Relaxed structures from a DFT study of these cases:
- an inhibitor layer of butanethiol (bound by BuSH → C4H9S* + ½ H2) on bare Pt(111)
- a full inhibitor layer of butanethiol (bound by BuSH → C4H9S* + ½ H2) on bare Pt(111)

They can include metastable forms and reference structures, such as a clean host or a free molecule. Learned potentials proposed many of the starting structures, and made any amorphous part.

A slab (C32H72Pt100S8), relaxed in r2SCAN+rVV10 with the first 50 atoms held:
212
Lattice="13.878 0 0 -6.939 12.0187 0 0 0 27.5" pbc="T T F"
Pt 0 1.602 6
Pt 2.776 1.602 6
Pt 5.551 1.602 6
Pt 8.327 1.602 6
Pt 11.102 1.602 6
Pt -1.388 4.006 6
Pt 1.388 4.006 6
Pt 4.163 4.006 6
Pt 6.939 4.006 6
Pt 9.715 4.006 6
Pt -2.776 6.41 6
Pt 0 6.41 6
Pt 2.776 6.41 6
Pt 5.551 6.41 6
Pt 8.327 6.41 6
Pt -4.163 8.814 6
Pt -1.388 8.814 6
Pt 1.388 8.814 6
Pt 4.163 8.814 6
Pt 6.939 8.814 6
Pt -5.551 11.217 6
Pt -2.776 11.217 6
Pt 0 11.217 6
Pt 2.776 11.217 6
Pt 5.551 11.217 6
Pt 1.388 0.801 8.266
Pt 4.163 0.801 8.266
Pt 6.939 0.801 8.266
Pt 9.715 0.801 8.266
Pt 12.49 0.801 8.266
Pt 0 3.205 8.266
Pt 2.776 3.205 8.266
Pt 5.551 3.205 8.266
Pt 8.327 3.205 8.266
Pt 11.102 3.205 8.266
Pt -1.388 5.609 8.266
Pt 1.388 5.609 8.266
Pt 4.163 5.609 8.266
Pt 6.939 5.609 8.266
Pt 9.715 5.609 8.266
Pt -2.776 8.012 8.266
Pt 0 8.012 8.266
Pt 2.776 8.012 8.266
Pt 5.551 8.012 8.266
Pt 8.327 8.012 8.266
Pt -4.163 10.416 8.266
Pt -1.388 10.416 8.266
Pt 1.388 10.416 8.266
Pt 4.163 10.416 8.266
Pt 6.939 10.416 8.266
Pt -1.352 2.361 10.467
Pt 4.165 2.372 10.478
Pt 9.711 2.429 10.546
Pt -2.753 4.799 10.498
Pt 0.046 4.772 10.467
Pt 2.784 4.786 10.511
Pt 5.586 4.785 10.503
Pt 8.344 4.808 10.549
Pt -4.15 7.19 10.512
Pt 1.434 7.193 10.472
Pt 6.929 7.2 10.531
Pt 0.003 9.569 10.5
Pt 8.34 9.567 10.501
Pt -6.931 12.004 10.506
Pt -4.146 12.009 10.493
Pt -1.367 11.97 10.5
Pt 4.16 11.975 10.5
Pt 7.004 2.412 10.574
Pt -1.412 7.222 10.597
Pt 4.188 7.169 10.624
Pt -2.778 9.607 10.596
Pt 2.825 9.637 10.553
Pt 5.597 9.614 10.637
Pt 1.373 11.981 10.554
Pt 1.417 2.381 10.696
Pt 5.575 1.548 12.695
Pt 11.124 1.56 12.67
Pt -1.294 3.915 12.676
Pt 4.178 3.922 12.698
Pt 0.079 6.311 12.723
Pt 1.464 8.717 12.713
Pt -5.541 11.148 12.684
Pt 8.375 6.229 12.751
Pt -3.995 8.796 12.805
Pt -2.771 11.181 12.84
Pt 8.308 1.531 12.894
Pt 0.088 1.567 12.915
Pt 6.951 3.869 12.926
Pt 9.806 3.874 12.915
Pt -2.623 6.309 12.892
Pt 2.866 6.383 12.915
Pt 5.559 6.373 12.916
Pt 4.145 8.775 12.879
Pt 6.855 8.829 12.896
Pt 0.006 11.093 12.852
Pt 5.536 11.153 12.929
Pt 2.798 1.565 12.958
Pt 1.437 3.912 12.961
Pt -1.269 8.637 12.952
Pt 2.806 11.137 12.973
S 8.418 8.021 14.29
S 12.836 0.615 14.624
S 3.435 0.275 14.736
S 5.962 4.934 14.663
S 10.499 5.119 14.721
S 1.734 5.42 14.664
S 8.819 0.322 14.759
S -0.765 9.945 14.751
H 1.283 8.65 15.045
H 5.712 0.972 15.237
H -1.877 3.296 15.259
H 3.529 3.993 15.456
H -1.109 4.87 15.518
H -6.044 11.473 15.517
H 9.565 2.444 15.554
C -2.026 4.296 15.674
H 8.11 5.464 15.681
C 0.621 9.226 15.709
C 4.756 1.059 15.763
H 4.492 2.119 15.812
H 10.793 1.209 15.882
C 9.725 1.431 15.925
C 2.875 4.72 15.935
H -4.971 9.702 15.888
C 6.898 11.842 15.94
C 7.078 5.447 16.029
C 8.674 8.641 16.011
H 6.081 9.862 15.955
H 1.186 10.087 16.076
H -3.17 7.975 16.213
H 3.485 5.566 16.267
H 6.767 6.461 16.301
H -0.459 7.519 16.441
H 7.707 8.534 16.504
H 0.188 0.635 16.641
C 6.045 10.759 16.584
H 4.993 11.067 16.574
H 1.628 3.175 16.744
H 9.513 6.841 16.826
C -4.115 7.903 16.763
C 0.1 8.372 16.849
H 7.192 3.475 16.869
C 2.059 4.131 17.069
C -2.427 4.235 17.141
H 1.905 7.243 17.115
H -1.687 11.456 17.089
C 4.814 0.439 17.153
H 8.044 1.181 17.243
H 10.395 3.951 17.217
C 6.873 4.477 17.182
C 9.14 1.213 17.313
H 1.212 4.793 17.286
H 2.652 11.129 17.301
H 5.802 4.403 17.41
H -4.087 11.611 17.424
H 12.146 2.238 17.506
H -0.603 8.955 17.458
H -2.346 5.232 17.589
H 5.512 1.049 17.744
H 2.927 1.304 17.734
C 1.246 7.87 17.725
H -0.528 3.471 17.81
C 3.474 0.367 17.882
H 9.379 2.085 17.936
C -1.589 3.237 17.935
H 5.892 8.358 18.005
H 1.852 8.725 18.049
C 6.452 10.455 18.021
C 2.703 11.969 18.003
H -3.57 9.499 18.1
H 7.531 10.274 18.074
H 10.704 0.078 18.246
H 3.725 3.286 18.153
H 8.701 4.909 18.238
C -3.961 8.478 18.17
C 2.871 3.946 18.348
C 7.625 4.892 18.443
H 4.611 9.438 18.54
H 3.297 4.914 18.638
H -2.078 7.486 18.584
H 8.93 8.558 18.641
C 5.689 9.264 18.586
H 6.267 11.343 18.639
H 7.349 5.921 18.706
H 0.123 6.26 18.654
C 0.762 7.099 18.946
H 0.865 11.447 19.023
C -3.054 7.631 19.051
H 1.594 2.423 19.221
H -3.491 6.643 19.22
C 1.916 11.638 19.263
C 3.645 0.09 19.368
H 7.6 2.932 19.371
C 11.932 3.229 19.415
C 2.029 3.39 19.489
H 1.596 6.696 19.524
H -2.715 11.196 19.533
H 10.876 2.983 19.564
C 7.331 3.963 19.614
H 0.175 7.741 19.607
H 5.956 9.062 19.626
H 1.204 4.066 19.726
H 2.31 10.755 19.768
H 4.179 0.909 19.858
H 6.265 3.974 19.859
H -1.772 4.211 19.863
H -4.256 11.988 19.872
H 8.884 0.45 19.974
H -1.352 2.5 19.968
H -2.894 8.096 20.026
H 2.619 3.249 20.396
H 7.885 4.252 20.509
